Relaxed crystal structures

Sc4Sn3 (I-43d), relaxed in r2SCAN:
{"group": "I-43d", "cell": {"a": 8.752}, "sites": [["Sc", "16c", 0.0733, 0.0733, 0.0733], ["Sn", "12a", 0.375, 0, 0.25]]}

Sc4MgNi (F-43m), relaxed in r2SCAN:
{"group": "F-43m", "cell": {"a": 12.75}, "sites": [["Sc", "16e", 0.0956, 0.0956, 0.0956], ["Sc", "24f", 0.3132, 0, 0], ["Sc", "24g", 0.5637, 0.25, 0.25], ["Mg", "16e", 0.331, 0.331, 0.331], ["Ni", "16e", 0.8918, 0.8918, 0.8918]]}
